Relaxed structures: R-3m KLaS2(0001) on P63/mmc MoSe2(0001)

4 cells of KLaS2(0001) on 7 of MoSe2(0001), with [2-1-10] along [5-4-10]; the film is strained by +2.5% and +2.5% in the plane and −2.1% along its normal. The learned potential PET-MAD placed the film on the substrate, for up to three pairs of terminations. DFT then relaxed up to 6 Å on each side of the interface, with the rest of the substrate held and the rest of the film rigid, and the same atoms of each slab alone.

The interface (12 K, 12 La, 28 Mo, 24 S and 56 Se atoms), relaxed in r2SCAN+rVV10:
132
Lattice="-1.655 8.5995 0 -6.6199 -5.733 0 0 0 60.48" pbc="T T F"
Se -6.615 -1.911 6.997
Se -3.305 -1.911 6.997
Se -4.96 0.955 6.997
Se -1.65 0.955 6.997
Se -6.615 3.822 6.997
Se -3.305 3.822 6.997
Se -1.65 6.688 6.997
Mo -6.617 -3.823 8.652
Mo -4.962 -0.956 8.652
Mo -1.652 -0.956 8.652
Mo -6.617 1.91 8.652
Mo -3.307 1.91 8.652
Mo -4.962 4.777 8.652
Mo -1.652 4.777 8.652
Se -6.617 -1.912 10.301
Se -3.307 -1.912 10.301
Se -4.962 0.954 10.301
Se -1.653 0.954 10.301
Se -6.617 3.821 10.301
Se -3.308 3.821 10.301
Se -1.653 6.687 10.301
Se -6.62 -3.822 13.586
Se -4.965 -0.955 13.586
Se -1.655 -0.956 13.586
Se -6.62 1.911 13.586
Se -3.31 1.911 13.586
Se -4.965 4.777 13.586
Se -1.655 4.777 13.586
Mo -6.62 -1.911 15.245
Mo -3.31 -1.911 15.245
Mo -4.965 0.956 15.245
Mo -1.655 0.955 15.245
Mo -6.62 3.822 15.245
Mo -3.31 3.822 15.245
Mo -1.655 6.689 15.245
Se -6.62 -3.822 16.904
Se -4.965 -0.955 16.904
Se -1.655 -0.956 16.904
Se -6.62 1.911 16.904
Se -3.31 1.911 16.904
Se -4.965 4.777 16.904
Se -1.655 4.777 16.904
Se -6.62 -1.911 20.148
Se -3.31 -1.911 20.148
Se -4.965 0.956 20.148
Se -1.655 0.955 20.148
Se -6.62 3.822 20.148
Se -3.31 3.822 20.148
Se -1.655 6.689 20.148
Mo -6.62 -3.822 21.808
Mo -4.965 -0.955 21.808
Mo -1.655 -0.956 21.808
Mo -6.62 1.911 21.808
Mo -3.31 1.911 21.808
Mo -4.965 4.777 21.808
Mo -1.655 4.777 21.808
Se -6.62 -1.911 23.467
Se -3.31 -1.911 23.467
Se -4.965 0.956 23.467
Se -1.655 0.955 23.467
Se -6.62 3.822 23.467
Se -3.31 3.822 23.467
Se -1.655 6.689 23.467
Se -6.632 -3.824 26.711
Se -4.987 -0.962 26.711
Se -1.674 -0.968 26.71
Se -6.636 1.904 26.715
Se -3.326 1.907 26.711
Se -4.983 4.77 26.706
Se -1.67 4.772 26.709
Mo -6.643 -1.915 28.374
Mo -3.336 -1.926 28.366
Mo -4.98 0.945 28.368
Mo -1.665 0.948 28.36
Mo -6.633 3.818 28.37
Mo -3.327 3.825 28.367
Mo -1.672 6.673 28.369
Se -6.636 -3.827 30.025
Se -4.984 -0.968 30.026
Se -1.686 -0.969 30.003
Se -6.636 1.905 30.022
Se -3.31 1.913 30.005
Se -4.982 4.771 30.033
Se -1.676 4.772 30.035
K -0.377 -0.232 32.932
K -4.615 1.106 32.927
S -2.088 1.628 34.638
S -5.368 -1.162 34.749
S -6.207 3.064 34.659
S -2.864 6.03 34.724
La -6.193 -3.554 36.11
La -3.703 3.619 36.087
La -2.896 -0.732 36.207
La -7.034 0.702 36.222
S -3.726 -3.135 37.638
S -1.248 4.032 37.644
S -0.399 -0.203 37.666
S -4.528 1.234 37.658
K -5.372 -1.19 39.705
K -2.062 1.676 39.705
K -6.2 3.11 39.705
K -2.89 5.976 39.705
S -6.199 -3.579 41.771
S -2.889 -0.713 41.771
S -7.027 0.72 41.771
S -3.717 3.587 41.771
La -3.716 -3.1 43.258
La -0.406 -0.234 43.258
La -4.544 1.199 43.258
La -1.234 4.066 43.258
S -5.371 -1.19 44.75
S -2.061 1.677 44.75
S -6.199 3.11 44.75
S -2.889 5.977 44.75
K -6.2 -3.579 46.814
K -2.89 -0.713 46.814
K -7.027 0.721 46.814
K -3.717 3.587 46.814
S -3.705 -3.066 48.846
S -0.419 -0.268 48.837
S -4.557 1.166 48.837
S -1.222 4.1 48.846
La -2.052 1.702 50.276
La -6.19 3.135 50.276
La -5.376 -1.215 50.387
La -2.894 5.951 50.387
S -6.211 -3.61 51.775
S -3.728 3.556 51.775
S -2.871 -0.661 51.863
S -7.009 0.772 51.863
K -0.391 -0.194 53.557
K -4.528 1.24 53.557

The strained slab of R-3m KLaS2(0001) alone (12 K, 12 La and 24 S atoms), relaxed in r2SCAN+rVV10:
48
Lattice="-1.655 8.5995 0 -6.6199 -5.733 0 0 0 33.6" pbc="T T F"
K -0.431 -0.294 6.485
K -4.568 1.139 6.485
S -2.085 1.62 8.162
S -6.223 3.053 8.162
S -5.362 -1.149 8.277
S -2.879 6.017 8.276
La -6.194 -3.553 9.642
La -3.712 3.613 9.642
La -2.902 -0.737 9.766
La -7.039 0.696 9.766
S -3.736 -3.143 11.177
S -0.397 -0.194 11.2
S -4.535 1.239 11.2
S -1.254 4.023 11.177
K -5.379 -1.192 13.243
K -2.069 1.675 13.243
K -6.207 3.108 13.243
K -2.897 5.974 13.243
S -6.207 -3.581 15.309
S -2.897 -0.714 15.309
S -7.034 0.719 15.309
S -3.724 3.585 15.309
La -3.723 -3.102 16.797
La -0.413 -0.236 16.797
La -4.551 1.198 16.797
La -1.241 4.064 16.797
S -5.378 -1.191 18.288
S -2.068 1.675 18.288
S -6.206 3.109 18.288
S -2.896 5.975 18.288
K -6.207 -3.581 20.352
K -2.897 -0.714 20.352
K -7.034 0.719 20.352
K -3.724 3.586 20.352
S -3.712 -3.068 22.384
S -0.426 -0.269 22.375
S -4.564 1.164 22.375
S -1.23 4.098 22.384
La -2.059 1.7 23.814
La -6.197 3.134 23.814
La -5.384 -1.217 23.925
La -2.901 5.949 23.925
S -6.218 -3.611 25.313
S -3.736 3.555 25.313
S -2.879 -0.663 25.401
S -7.016 0.771 25.401
K -0.398 -0.195 27.095
K -4.535 1.238 27.095
